Relaxed structures from a DFT study of the reaction Al-O + HF → Al-F + H-O of one molecule with one Al-O bond in amorphous Zr2Al2O7

They can include metastable forms, forms that only their symmetry keeps from distorting, and reference structures, such as a clean host or a free molecule. Many lattices were held, and may come from another functional. Learned potentials proposed many of the starting structures, and made any amorphous part.

A cell of the film with the gas or its products, at a minimum along the reaction's path (20 Al, 1 F, 1 H, 70 O and 20 Zr atoms), relaxed in r2SCAN+rVV10:
112
Lattice="10.7148 -0.112 -0.1172 -0.1106 10.9551 0.1812 -0.1167 0.1838 10.5795" pbc="T T T"
O 4.954 0.826 0.141
O 9.445 2.406 0.064
O 8.886 7.266 0.12
O 7.81 10.61 0.187
Zr 9.882 0.3 0.402
O 1.412 7.573 0.505
O 7.009 5.419 0.631
O 9.53 4.976 0.834
Zr 3.045 0.345 0.98
O 3.63 9.043 1.006
Al 5.411 5.097 1.348
O 2.744 5.234 1.256
O 0.859 3.241 1.362
O 7.575 2.993 1.599
Al 8.409 6.254 1.59
O 4.759 6.679 1.638
O 0.951 10.916 1.574
Zr 5.527 8.511 1.806
O 9.524 9.458 1.905
Zr 9.63 3.31 2.135
Zr 2.745 7.123 2.143
O 9.801 1.195 2.277
O 3.234 2.305 2.3
F 10.047 6.862 2.429
O 7.394 7.572 2.47
Al 0.449 9.706 2.73
Zr 2.159 3.969 2.776
O 5.286 4.275 2.876
O 6.411 9.912 2.965
O 8.188 5.042 3.097
O 3.168 10.894 3.212
O 1.735 8.656 3.257
O 5.63 1.517 3.532
Zr 6.783 3.222 3.458
O 0.211 4.394 3.546
Zr 8.308 9.117 3.486
O 4.243 8.12 3.616
Al 3.832 1.482 3.737
H 9.892 7.096 3.698
O 2.434 5.891 3.768
Al 9.568 0.928 4
O 8.994 2.666 4.093
Al 6.28 0.034 4.228
Al 3.095 9.449 4.229
O 10.448 10.157 4.166
O 8.115 0.022 4.294
Al 8.181 5.909 4.585
O 9.305 7.405 4.552
O 1.937 2.911 4.679
O 6.529 6.13 5.136
O 4.684 10.038 5.056
O 7.277 8.72 5.333
Zr 0.04 3.584 5.371
Zr 5.384 7.868 5.429
O 10.583 1.162 5.498
O 3.793 1.495 5.511
O 6.867 3.449 5.572
Al 2.393 6.038 5.56
O 3.873 4.813 5.84
O 9.342 5.32 5.802
O 2.133 9.809 5.829
Al 0.443 10.487 5.924
O 6.429 0.63 5.987
O 1.111 7.303 6.098
O 3.494 7.43 6.136
O 1.371 4.751 6.315
Al 10.116 7.233 6.266
Zr 2.905 3.12 6.615
Zr 5.714 4.844 6.646
O 9.892 9.108 6.672
O 9.325 3.022 7.023
Al 2.276 8.385 7.046
Zr 7.571 9.918 6.992
Zr 4.414 10.972 7.02
O 5.579 9.152 7.054
Zr 7.216 2.197 7.241
Al 10.288 1.459 7.388
O 8.678 0.642 7.475
O 5.201 2.955 7.454
Al 9.072 4.858 7.519
O 5.643 6.637 7.532
O 1.142 2.546 7.66
O 0.676 10.966 7.705
O 9.672 6.633 7.893
O 3.383 1.328 8
O 7.374 4.468 8.035
O 3.499 9.243 8.242
O 6.07 0.249 8.314
Al -0.092 9.553 8.445
O 3.256 4.199 8.516
O 7.542 8.688 8.492
O 1.173 8.332 8.575
Al 1.803 0.989 8.789
Zr 5.266 8.096 8.787
O 9.656 4.535 9.142
O 0.046 1.365 9.394
Zr 4.397 2.734 9.417
O 6.741 2.404 9.481
O 3.565 7.127 9.616
O 1.272 5.302 9.722
O 9.725 9.684 9.75
Zr 10.48 6.579 9.877
Al 6.416 0.694 9.987
Zr 0.507 3.392 9.967
Al 3.064 5.411 9.951
Al 2.456 8.744 9.959
O 2.082 10.535 9.992
O 2.409 2.159 10.174
Zr 7.847 4.066 10.216
Al 8.067 9.005 10.171
O 4.61 4.438 10.533
O 6.202 8.702 10.539

A cell of the film after the reaction (20 Al, 1 F, 1 H, 70 O and 20 Zr atoms), relaxed in r2SCAN+rVV10:
112
Lattice="10.7148 -0.112 -0.1172 -0.1106 10.9551 0.1812 -0.1167 0.1838 10.5795" pbc="T T T"
O 4.9 0.783 0.131
O 9.465 2.449 0.057
O 8.829 7.3 0.179
Zr 9.872 0.319 0.43
O 1.381 7.557 0.541
O 6.948 5.362 0.575
O 9.553 5.093 0.871
Zr 2.97 0.279 0.978
O 3.572 8.98 1.038
O 0.881 3.317 1.318
Al 5.362 5.027 1.339
O 2.797 5.195 1.253
Al 8.241 6.218 1.534
O 7.606 2.985 1.588
O 4.803 6.643 1.642
O 0.928 10.642 1.578
Zr 5.54 8.522 1.835
O 9.271 9.68 1.861
Zr 9.651 3.367 2.125
Zr 2.82 7.05 2.079
O 10.002 1.283 2.263
O 3.201 2.248 2.329
O 7.36 7.527 2.464
F 10.238 7.652 2.649
Al 0.246 9.409 2.629
Zr 2.15 3.931 2.798
O 5.298 4.194 2.862
O 6.42 9.904 2.911
O 8.205 5.07 3.063
O 3.182 10.825 3.181
O 1.724 8.565 3.442
O 5.688 1.428 3.528
Zr 6.805 3.139 3.457
O 0.217 4.415 3.545
Zr 8.359 8.994 3.539
O 4.246 8.106 3.629
Al 3.903 1.402 3.705
O 2.433 5.896 3.751
Al 9.614 0.902 3.929
O 8.991 2.656 4.056
O 10.449 10.049 4.119
O 8.176 0.009 4.229
H 1.295 8.014 4.154
Al 3.153 9.466 4.279
Al 6.247 10.869 4.426
Al 8.206 5.915 4.58
O 1.896 2.944 4.702
O 9.011 7.455 4.819
O 6.522 6.124 5.14
O 4.658 10.049 5.083
O 7.047 8.944 5.243
Zr -0.005 3.592 5.381
O 10.571 1.131 5.463
O 3.789 1.503 5.475
Zr 5.357 7.82 5.468
O 6.844 3.407 5.56
Al 2.369 6.019 5.552
O 3.855 4.819 5.846
O 9.329 5.185 5.761
O 2.124 9.824 5.833
Al 0.41 10.471 5.89
O 6.444 0.606 5.979
O 1.043 7.372 5.958
O 3.428 7.427 6.129
Al 10.044 7.291 6.248
O 1.341 4.779 6.332
Zr 2.877 3.115 6.597
Zr 5.715 4.821 6.628
O 9.852 9.149 6.699
Al 2.24 8.396 7.035
Zr 7.558 9.909 7.015
Zr 4.402 10.972 7.006
O 9.297 2.984 7.054
O 5.553 9.137 7.094
Zr 7.194 2.168 7.234
Al 10.27 1.431 7.376
O 8.661 0.619 7.481
O 5.169 2.955 7.454
Al 9.058 4.848 7.5
O 5.583 6.622 7.516
O 1.106 2.546 7.636
O 0.669 10.962 7.688
O 9.646 6.615 7.856
O 3.344 1.317 7.974
O 7.357 4.455 8.02
O 6.033 0.287 8.291
O 3.477 9.212 8.252
O 3.17 4.15 8.53
O 1.148 8.303 8.548
O 7.522 8.672 8.517
Al -0.095 9.562 8.453
Al 1.777 0.965 8.777
Zr 5.248 8.083 8.807
O 9.624 4.56 9.151
O 0.032 1.352 9.385
Zr 4.353 2.691 9.409
O 6.692 2.405 9.49
O 3.541 7.104 9.645
O 1.24 5.335 9.735
O 9.746 9.636 9.774
Zr 0.511 3.401 9.921
Al 3.039 5.382 9.927
Zr 10.416 6.582 9.89
Al 6.365 0.683 9.977
Al 2.426 8.708 9.953
O 2.061 10.499 9.964
O 2.368 2.111 10.18
Zr 7.83 4.012 10.189
Al 8.058 9.057 10.198
O 4.577 4.397 10.503
O 6.164 8.791 10.545
O 7.715 10.873 10.634

A cell of the film with the gas or its products, at a minimum along the reaction's path (20 Al, 1 F, 1 H, 70 O and 20 Zr atoms), relaxed in r2SCAN+rVV10:
112
Lattice="10.6867 0.0143 -0.0203 0.0135 10.9245 -0.0034 -0.0197 -0.003 10.4677" pbc="T T T"
Al 3.903 2.599 0.008
O 8.638 0.411 0.121
O 5.673 2.538 0.138
Zr 2.796 7.661 0.316
O 5.881 10.4 0.253
O 7.669 4.356 0.385
O 0.432 0.959 0.693
O 1.822 5.606 0.788
O 9.557 6.234 0.805
Al 9.398 4.415 1.146
O 2.823 2.934 1.39
O 4.997 4.548 1.492
Zr 5.451 6.481 1.639
O 2.013 10.055 1.612
O 7.699 9.676 1.747
O 4.378 8.276 1.785
Zr 6.753 3.098 1.886
Zr 8.801 7.901 1.907
O 10.126 9.541 1.97
Al 6.189 10.575 2.031
Zr 9.134 0.509 2.095
O 8.911 2.825 2.054
Zr 1.973 1.242 2.217
O 1.968 7.569 2.222
O 7.072 1.134 2.263
O 7.279 6.486 2.355
Al 1.038 5.969 2.492
O 10.506 4.617 2.577
Al 0.926 8.933 2.643
O 3.816 0.376 2.907
Zr 3.69 4.09 3.055
O 0.129 1.482 3.196
O 5.254 2.638 3.248
O 10.504 7.334 3.259
O 4.543 6.033 3.424
Zr 3.687 9.302 3.4
Al 10.186 3.158 3.579
O 5.831 9.821 3.576
O 7.158 4.339 3.664
O 2.074 5.25 3.809
O 2.595 2.436 3.858
O 8.067 7.99 3.976
Al 7.426 6.097 4.148
O 8.691 10.686 4.112
O 1.619 9.438 4.186
Zr 4.155 1.465 4.744
Al 7.335 9.554 4.66
O 8.983 2.518 4.846
Al 6.337 3.278 4.854
O 4.172 8.232 5.049
Al 4.495 6.53 5.104
O 4.627 3.775 5.19
O 0.314 3.861 5.203
Zr 9.839 7.707 5.223
Al 9.501 0.846 5.255
O 8.771 5.921 5.429
O 6.153 1.557 5.454
O 6.224 6.365 5.479
O 3.46 10.587 5.476
Al 1.633 5.136 5.583
O 0.557 0.677 5.733
Al 1.655 10.102 5.896
O 0.675 6.561 6.076
O 6.217 9.807 6.1
O 3.348 5.728 6.163
O 8.379 8.796 6.227
O 7.163 3.954 6.278
Zr 9.235 3.99 6.336
O 3.209 2.102 6.507
O 0.199 9.146 6.478
Al 4.432 9.396 6.516
O 8.647 0.385 6.713
Al 6.963 5.654 6.979
Zr 1.275 2.087 7.075
O 2.662 8.852 7.138
Zr 3.926 3.888 7.196
Zr 6.64 0.835 7.328
O 1.797 4.159 7.257
Al 6.884 8.623 7.366
O 10.009 2.657 7.546
O 5.127 8.089 7.602
Al 9.374 9.813 7.562
F 2.019 0.136 7.752
O 5.447 2.55 7.889
Zr 1.02 7.553 7.916
O 4.945 10.759 7.95
O 5.463 5.251 8.001
O 7.385 7.062 7.963
H 2.903 9.131 8.083
O 8.278 4.847 8.174
O 9.762 8.118 8.299
Al 4.519 6.723 8.522
O 7.574 9.892 8.483
O 7.812 2.01 8.732
O 0.162 5.841 8.727
O 10.438 10.817 8.725
O 2.727 6.613 8.805
O 1.265 2.204 9.075
Zr 6.705 3.584 9.092
O 3.432 3.815 9.295
Zr 8.939 6.579 9.281
Zr 9.828 1.768 9.496
Zr 1.428 4.445 9.566
O 3.341 9.35 9.644
Al 4.512 10.632 9.639
O 1.1 8.523 9.869
Zr 1.491 10.578 9.922
O 4.754 6.835 10.244
O 3.348 0.903 10.279
O 10.324 3.682 10.302
Al 7.585 9.868 10.306
O 8.036 8.107 10.419

A cell of the film after the reaction (20 Al, 1 F, 1 H, 70 O and 20 Zr atoms), relaxed in r2SCAN+rVV10:
112
Lattice="10.6867 0.0143 -0.0203 0.0135 10.9245 -0.0034 -0.0197 -0.003 10.4677" pbc="T T T"
Al 3.918 2.605 0.014
O 8.644 0.404 0.125
O 5.689 2.539 0.14
Zr 2.823 7.681 0.318
O 5.893 10.406 0.27
O 7.684 4.358 0.382
O 0.441 0.94 0.7
O 1.825 5.58 0.792
O 9.568 6.232 0.805
Al 9.416 4.407 1.134
O 2.831 2.926 1.395
O 4.998 4.539 1.479
Zr 5.469 6.469 1.634
O 2.027 10.064 1.645
O 4.393 8.25 1.818
O 7.708 9.677 1.76
Zr 6.764 3.1 1.891
Zr 8.806 7.897 1.92
O 8.92 2.826 2.05
O 10.13 9.535 1.976
Al 6.202 10.581 2.047
Zr 9.145 0.502 2.1
Zr 1.974 1.237 2.223
O 1.956 7.562 2.203
O 7.082 1.14 2.275
O 7.294 6.472 2.361
Al 1.039 5.967 2.492
O 10.518 4.611 2.566
Al 0.932 8.929 2.639
O 3.837 0.388 2.909
Zr 3.685 4.086 3.047
O 0.132 1.486 3.197
O 5.262 2.653 3.261
O 10.504 7.324 3.273
O 4.567 6.002 3.417
Zr 3.7 9.316 3.403
Al 10.183 3.163 3.579
O 5.839 9.824 3.589
O 7.175 4.335 3.676
O 2.082 5.258 3.814
O 2.598 2.438 3.871
O 8.068 7.984 3.982
O 8.692 10.678 4.121
Al 7.444 6.094 4.156
O 1.619 9.42 4.185
Zr 4.16 1.467 4.748
Al 7.333 9.549 4.68
O 8.987 2.513 4.851
Al 6.337 3.284 4.864
O 4.192 8.208 5.039
Al 4.526 6.502 5.088
O 4.627 3.787 5.207
O 0.293 3.898 5.186
Zr 9.841 7.706 5.241
Al 9.495 0.843 5.26
O 6.153 1.563 5.464
O 8.771 5.922 5.458
O 6.24 6.359 5.484
O 3.467 10.587 5.469
Al 1.624 5.149 5.59
O 0.556 0.681 5.722
Al 1.625 10.086 5.877
O 0.686 6.587 6.099
O 6.203 9.827 6.12
O 3.348 5.762 6.165
H 2.797 7.995 6.175
O 8.348 8.786 6.235
O 7.167 3.948 6.293
Zr 9.244 3.983 6.342
O 3.229 2.076 6.534
O 0.142 9.172 6.484
Al 4.417 9.463 6.592
O 8.637 0.39 6.718
O 2.583 8.686 6.844
Al 6.972 5.653 6.985
Zr 1.297 2.046 7.085
Zr 3.925 3.888 7.2
O 1.804 4.138 7.238
Zr 6.638 0.84 7.336
Al 6.865 8.622 7.376
O 10.042 2.665 7.556
O 5.097 8.106 7.61
Al 9.354 9.816 7.566
F 2.042 10.896 7.679
O 5.448 2.549 7.903
O 5.457 5.251 8
O 7.356 7.062 7.985
Zr 1.003 7.607 7.982
O 4.922 10.763 7.968
O 8.284 4.853 8.179
O 9.73 8.13 8.32
Al 4.515 6.727 8.524
O 7.56 9.895 8.493
O 7.826 2.012 8.729
O 0.164 5.862 8.738
O 10.444 10.812 8.714
O 2.723 6.624 8.807
O 1.294 2.098 9.069
Zr 6.719 3.583 9.092
O 3.422 3.812 9.298
Zr 8.924 6.579 9.293
Zr 9.843 1.74 9.493
Zr 1.435 4.467 9.578
Al 4.519 10.619 9.664
O 3.353 9.354 9.753
O 1.094 8.538 9.886
Zr 1.536 10.588 9.907
O 4.761 6.83 10.245
O 3.367 0.911 10.278
O 10.356 3.664 10.296
Al 7.586 9.862 10.317
O 8.015 8.096 10.437

A cell of the film after the reaction (20 Al, 1 F, 1 H, 70 O and 20 Zr atoms), relaxed in r2SCAN+rVV10:
112
Lattice="10.9056 -0.0565 -0.1702 -0.058 10.5838 0.0321 -0.1712 0.032 10.5591" pbc="T T T"
Al 7.378 2.638 -0.069
O 9.132 3.052 -0.031
Al 7.485 7.174 -0.045
O 3.314 4.983 0.088
O 5.977 6.316 0.25
Zr 4.026 6.953 0.163
F 8.924 8.978 0.219
Al 2.323 9.456 0.228
Zr 9.913 5.261 0.316
O 6.158 3.747 0.547
O 0.657 3.976 0.715
O 4.098 9.003 0.707
O 9.336 0.515 1.2
O 8.721 6.624 1.199
Zr 7.175 10.329 1.249
O 2.311 6.896 1.369
Zr 10.513 2.416 1.49
O 6.874 8.357 1.461
Zr 5.013 2.107 1.564
Al 6.076 5.136 1.657
O 7.314 1.9 1.774
O 3.38 0.911 1.942
Zr 2.112 4.894 1.851
O 2.129 9.397 2.084
O 5.59 0.106 2.315
O 4.59 5.898 2.305
O 3.39 3.322 2.424
O 9.218 3.799 2.393
Al 3.937 9.768 2.426
O 0.204 5.894 2.507
O 0.519 0.822 2.559
O 10.28 8.79 2.704
Zr 1.128 7.846 2.755
Zr 8.4 7.762 2.792
Al 9.835 10.535 2.929
O 6.993 6.014 2.996
O 5.822 3.539 3.071
O 8.12 9.91 3.144
O 0.855 3.329 3.212
Zr 2.185 1.524 3.468
Al 5.416 7.016 3.503
Zr 7.666 2.691 3.628
O 4.235 8.361 3.62
O 9.457 1.485 3.907
O 2.61 5.526 3.87
Zr 10.359 4.625 3.966
Zr 4.184 4.199 4.235
O 9.312 6.657 4.307
O 3.448 0.04 4.401
O 6.876 7.963 4.36
O 6.655 1.218 4.704
O 1.452 7.935 4.742
O 8.405 4.204 4.796
O 3.255 2.539 4.894
O 5.321 5.835 4.941
Zr 7.235 9.895 5.071
O 0.989 0.856 5.246
Zr 7.495 6.045 5.319
Al 3.626 9.024 5.262
Al 10.422 1.703 5.424
Al 2.274 6.396 5.375
O 0.547 5.793 5.534
O 9.378 9.365 5.5
Zr 4.715 1.317 5.75
O 5.405 3.316 5.837
O 0.033 3.43 5.852
O 5.266 9.69 5.898
Zr 10.523 7.628 5.979
O 3.573 7.421 6.196
O 2.893 5.003 6.433
O 9.221 1.261 6.648
Al 1.786 0.446 6.769
O 9.002 6.46 6.765
O 2.344 9.393 6.762
O 6.292 7.178 6.908
O 7.039 4.785 7.058
Zr 4.857 5.742 7.092
O 7.498 9.704 7.086
O 3.303 1.205 7.297
Zr 0.945 4.652 7.297
Al 9.222 10.073 7.285
Al 6.211 3.19 7.497
O 5.728 1.438 7.567
Al 6.103 8.77 7.598
O 0.952 6.775 7.661
O 0.62 1.252 7.85
O 10.401 8.771 7.754
Al 3.151 8.204 7.887
Al 8.503 5.269 7.971
O 9.974 4.211 8.122
O 4.872 4.082 8.351
O 4.572 9.305 8.358
Zr 9.512 2.168 8.56
O 4.053 6.744 8.621
O 7.535 2.825 8.663
O 1.953 3.404 8.732
O 9.087 0.178 8.951
Zr 4.507 0.642 8.99
Al 0.484 7.911 9.165
H 7.702 9.07 9.205
Al 1.542 1.71 9.294
O 6.927 8.485 9.261
Al 3.553 3.829 9.463
O 8.149 5.86 9.537
O 2.263 8.197 9.45
O 2.522 0.3 9.682
O -0.086 6.563 10.1
O 3.902 2.304 10.238
O 6.176 1.032 10.304
O 0.072 1.55 10.317
Al 9.979 10.347 10.421
O 0.373 9.268 10.494

A cell of the film after the reaction (20 Al, 1 F, 1 H, 70 O and 20 Zr atoms), relaxed in r2SCAN+rVV10:
112
Lattice="10.9056 -0.0565 -0.1702 -0.058 10.5838 0.0321 -0.1712 0.032 10.5591" pbc="T T T"
Al 7.406 2.585 -0.108
O 9.178 3.034 -0.09
Zr 4.046 7.061 0.177
O 3.521 5.04 0.275
Zr 10.008 5.38 0.348
O 6.018 6.323 0.299
Al 2.35 9.559 0.254
O 6.149 3.711 0.496
O 0.7 4.035 0.701
O 4.151 9.15 0.747
O 9.218 0.075 1.026
O 8.822 7.039 0.998
Zr 6.984 10.124 1.221
Zr 10.528 2.497 1.449
O 2.402 6.939 1.426
Zr 4.974 2.124 1.496
O 7.437 1.825 1.657
Al 6.079 5.085 1.677
O 3.288 0.962 1.81
Zr 2.166 4.934 1.87
O 6.559 8.283 2.016
O 2.12 9.412 2.11
O 5.542 0.255 2.343
O 9.283 3.904 2.321
O 0.466 0.833 2.395
O 3.416 3.363 2.429
O 0.217 5.971 2.444
O 4.687 5.868 2.478
Al 3.912 9.86 2.487
O 10.355 8.751 2.758
Al 9.801 10.462 2.758
O 7.159 5.923 2.946
Zr 8.482 7.735 2.854
Zr 1.229 7.836 2.875
O 5.847 3.497 3.027
O 0.899 3.351 3.128
O 8.121 9.839 3.164
Al 5.63 7.195 3.346
Zr 2.169 1.544 3.416
Zr 7.667 2.582 3.53
O 4.283 8.373 3.592
O 9.471 1.416 3.735
O 2.511 5.619 3.924
Zr 10.417 4.64 3.951
O 3.494 0.04 4.237
Zr 4.21 4.318 4.254
O 9.41 6.56 4.276
O 7.012 7.865 4.543
O 6.788 1.218 4.737
O 8.485 4.061 4.722
O 3.263 2.57 4.819
O 1.372 7.935 4.901
O 5.438 5.887 5.008
O 1.022 0.846 5.207
Zr 7.555 5.825 5.191
Al 3.87 9.04 5.209
Zr 7.305 9.841 5.209
Al 10.364 1.573 5.265
O 0.028 3.282 5.592
Al 2.228 6.412 5.557
O 9.386 9.247 5.615
Zr 4.748 1.346 5.665
O 5.433 3.311 5.773
O 0.531 5.69 5.801
O 5.332 9.841 5.772
H 1.846 9.027 6.048
O 3.664 7.461 6.199
Zr 10.442 7.538 6.151
O 2.964 4.958 6.399
O 9.322 1.172 6.62
O 2.527 9.543 6.567
O 8.924 6.318 6.675
Al 1.701 0.611 6.845
O 7.057 4.747 6.997
Zr 1.087 4.123 7.133
Zr 4.972 5.835 7.146
O 3.303 1.265 7.227
O 7.505 9.706 7.249
Al 6.228 3.174 7.45
Al 9.301 9.923 7.408
O 5.708 1.449 7.529
O 1.307 7.399 7.528
F 0.356 10.176 7.516
O 6.32 7.201 7.56
O 0.832 2.007 7.795
O 10.048 4.176 7.945
Al 8.533 5.167 7.926
Al 3.058 8.094 7.898
O 9.932 8.3 8.035
Al 6.343 8.812 8.203
O 4.975 4.121 8.344
O 4.6 9.29 8.377
Zr 9.588 2.191 8.475
O 7.571 2.811 8.61
O 3.888 6.625 8.682
O 9.272 0.215 8.944
Zr 4.452 0.646 8.916
O 2.077 3.755 8.873
Al 0.516 7.944 9.181
Al 1.785 2.017 9.447
O 2.431 0.328 9.535
Al 3.704 4.034 9.512
O 8.224 5.756 9.521
O 2.341 8.267 9.577
O 6.963 8.774 9.896
O 0.098 6.458 10.004
O 3.672 2.365 10.152
O 6.006 1.066 10.316
O 0.2 1.629 10.307
Al 7.342 7.093 10.335
Al 10.199 10.521 10.366
O 0.371 9.259 10.502

A cell of the film after the gas was taken out (20 Al, 70 O and 20 Zr atoms), relaxed in r2SCAN+rVV10:
110
Lattice="10.9056 -0.0565 -0.1702 -0.058 10.5838 0.0321 -0.1712 0.032 10.5591" pbc="T T T"
Al 7.41 2.576 -0.092
O 9.187 3.041 -0.087
Zr 4.05 7.044 0.145
O 3.485 5.031 0.21
Zr 10.017 5.4 0.331
O 6.008 6.298 0.307
Al 2.373 9.539 0.255
O 6.158 3.703 0.507
O 0.696 4.071 0.669
O 4.151 9.104 0.77
O 9.209 0.055 1.01
O 8.811 7.008 1.017
Zr 6.966 10.114 1.225
Zr 10.547 2.507 1.436
O 2.377 6.928 1.382
Zr 4.975 2.114 1.489
O 7.435 1.817 1.67
Al 6.081 5.074 1.7
O 3.29 0.951 1.817
Zr 2.182 4.928 1.865
O 6.534 8.272 2.01
O 2.116 9.42 2.103
O 9.27 3.878 2.326
O 5.531 0.239 2.356
O 0.449 0.839 2.398
O 3.43 3.36 2.398
O 0.202 5.964 2.428
O 4.668 5.856 2.473
Al 3.906 9.833 2.511
Zr 1.206 7.843 2.827
O 10.328 8.755 2.762
Al 9.775 10.467 2.753
Zr 8.45 7.736 2.855
O 5.854 3.501 3.023
O 7.153 5.926 2.968
O 0.903 3.361 3.1
O 8.086 9.847 3.14
Zr 2.166 1.528 3.404
Al 5.581 7.189 3.385
Zr 7.688 2.627 3.528
O 4.236 8.378 3.638
O 9.462 1.411 3.747
Zr 10.416 4.648 3.937
O 2.524 5.582 3.917
Zr 4.223 4.321 4.24
O 3.431 0.051 4.26
O 9.411 6.589 4.287
O 6.992 7.875 4.534
O 6.788 1.245 4.721
O 8.507 4.114 4.742
O 3.27 2.574 4.789
O 1.383 7.885 4.827
O 5.456 5.895 4.999
O 1.005 0.766 5.219
Zr 7.228 9.847 5.163
Al 10.376 1.536 5.265
Zr 7.586 5.901 5.255
Al 3.692 9.069 5.277
Zr 4.77 1.369 5.645
O 0.068 3.24 5.571
Al 2.233 6.405 5.553
O 9.339 9.309 5.561
O 5.266 9.856 5.734
O 5.444 3.353 5.784
O 0.524 5.664 5.752
Zr 10.573 7.642 6.027
O 3.656 7.441 6.183
O 2.964 4.935 6.386
O 9.326 1.177 6.622
O 2.504 9.533 6.738
Al 1.847 0.557 6.771
O 9.02 6.492 6.756
O 7.154 4.747 7.008
Zr 1.103 4.113 7.071
Zr 4.96 5.831 7.127
O 3.355 1.366 7.211
O 7.463 9.687 7.221
Al 9.194 10.023 7.328
O 6.353 7.185 7.447
O 5.763 1.454 7.494
Al 6.267 3.191 7.45
O 1.337 7.223 7.5
O 0.825 1.729 7.792
Al 3.029 8.126 7.835
O 10.436 8.81 7.779
O 10.077 4.15 7.906
Al 8.625 5.237 7.912
Al 6.351 8.758 8.193
O 4.989 4.127 8.343
O 4.664 9.293 8.413
Zr 9.584 2.195 8.511
O 7.579 2.771 8.632
O 3.934 6.669 8.652
O 2.057 3.644 8.81
O 9.256 0.212 8.93
Zr 4.501 0.645 8.873
Al 0.598 7.98 9.124
Al 1.784 1.92 9.398
O 2.481 0.283 9.536
Al 3.68 3.984 9.478
O 8.212 5.734 9.518
O 2.355 8.262 9.546
O -0.04 6.549 9.892
O 7.01 8.714 9.865
O 3.694 2.337 10.143
O 6.018 1.047 10.318
O 0.201 1.614 10.307
Al 7.334 7.053 10.361
Al 10.192 10.496 10.352
O 0.386 9.246 10.515

A cell of the film after the reaction (20 Al, 1 F, 1 H, 70 O and 20 Zr atoms), relaxed in r2SCAN+rVV10:
112
Lattice="10.9056 -0.0565 -0.1702 -0.058 10.5838 0.0321 -0.1712 0.032 10.5591" pbc="T T T"
O 9.142 3.013 -0.041
O 5.898 6.407 -0.035
Zr 3.929 6.992 -0.035
Al 2.368 9.499 0.06
O 3.548 4.947 0.221
Al 7.562 7.171 0.206
O 6.098 3.562 0.378
Zr 9.741 5.246 0.605
O 4.093 9.016 0.573
O 0.586 4.029 0.732
O 9.242 7.629 1.031
O 9.316 0.086 1.059
Zr 7.066 10.11 1.133
Al 6.201 5.115 1.167
Zr 4.959 1.953 1.427
Zr 10.552 2.41 1.443
O 2.432 6.807 1.411
O 7.449 1.698 1.627
O 7.834 5.722 1.579
O 3.263 0.842 1.723
Zr 0.638 7.84 1.732
O 6.729 8.09 1.802
O 2.031 9.271 1.848
Zr 2.132 4.825 1.865
O 5.518 0.034 2.205
O 3.416 3.255 2.277
O 0.5 0.796 2.442
O 9.3 3.735 2.385
Al 3.776 9.747 2.363
O 5.232 5.695 2.507
O 0.1 5.926 2.53
Al 9.822 10.479 2.844
Zr 8.611 7.784 2.945
O 5.805 3.058 3.03
Al 5.595 7.321 3.074
O 10.444 8.799 3.067
O 8.085 9.816 3.133
O 0.895 3.335 3.172
Zr 2.201 1.555 3.376
O 4.262 8.34 3.435
Zr 7.667 2.457 3.569
O 9.518 1.391 3.848
O 2.831 5.393 3.762
Zr 10.308 4.619 3.973
Zr 4.455 4.143 4.131
O 3.288 10.525 4.155
O 9.267 6.457 4.346
O 6.894 7.62 4.283
F 1.904 7.941 4.511
O 6.786 1.042 4.745
O 3.387 2.507 4.73
O 8.237 4.126 4.652
O 5.489 5.645 5.109
Al 3.54 8.935 5.081
O 1.095 1.024 5.191
Al 2.425 6.291 5.209
Zr 7.081 9.675 5.178
Al 10.451 1.729 5.372
O 0.672 5.919 5.424
Zr 7.513 5.911 5.474
O 8.976 8.841 5.516
Zr 4.71 1.226 5.635
O 5.14 9.687 5.643
H 0.098 10.017 5.655
O 5.538 3.155 5.772
O -0.097 3.504 5.781
O 3.647 7.332 6.101
Zr 10.416 7.484 6.118
O 2.91 4.933 6.383
O 9.286 1.159 6.58
O 2.562 9.405 6.647
O 0.115 9.779 6.603
Al 1.709 0.379 6.8
O 9.041 6.186 6.811
Zr 4.898 5.679 7.108
O 3.295 1.203 7.171
Zr 1.02 4.595 7.249
O 7.075 4.683 7.178
O 6.364 7.145 7.242
O 7.423 9.7 7.224
Al 9.237 9.876 7.295
O 5.719 1.325 7.492
Al 6.249 3.058 7.455
O 0.73 1.625 7.802
O 0.815 6.573 7.785
Al 3.256 8.19 7.754
O 9.97 8.31 8.019
Al 8.53 5.14 8.129
O 10.021 4.139 8.158
Al 6.447 8.629 8.213
O 4.905 3.983 8.305
Zr 9.628 2.12 8.427
O 4.718 9.154 8.393
O 3.827 6.607 8.527
O 7.574 2.662 8.621
Zr 4.471 0.55 8.826
O 2.003 3.647 8.786
O 9.308 0.126 8.881
Al 0.384 7.688 9.184
Al 1.752 1.876 9.291
O 2.197 8.181 9.327
O 2.401 0.192 9.359
Al 3.636 3.868 9.476
O 8.274 5.922 9.655
O 7.066 8.762 9.898
O 3.615 2.202 10.055
O 6.013 0.966 10.268
O 0.224 1.562 10.308
Al 10.195 10.482 10.322
Al 7.243 2.49 10.43
O 0.059 6.592 10.516
O 0.324 9.16 10.495
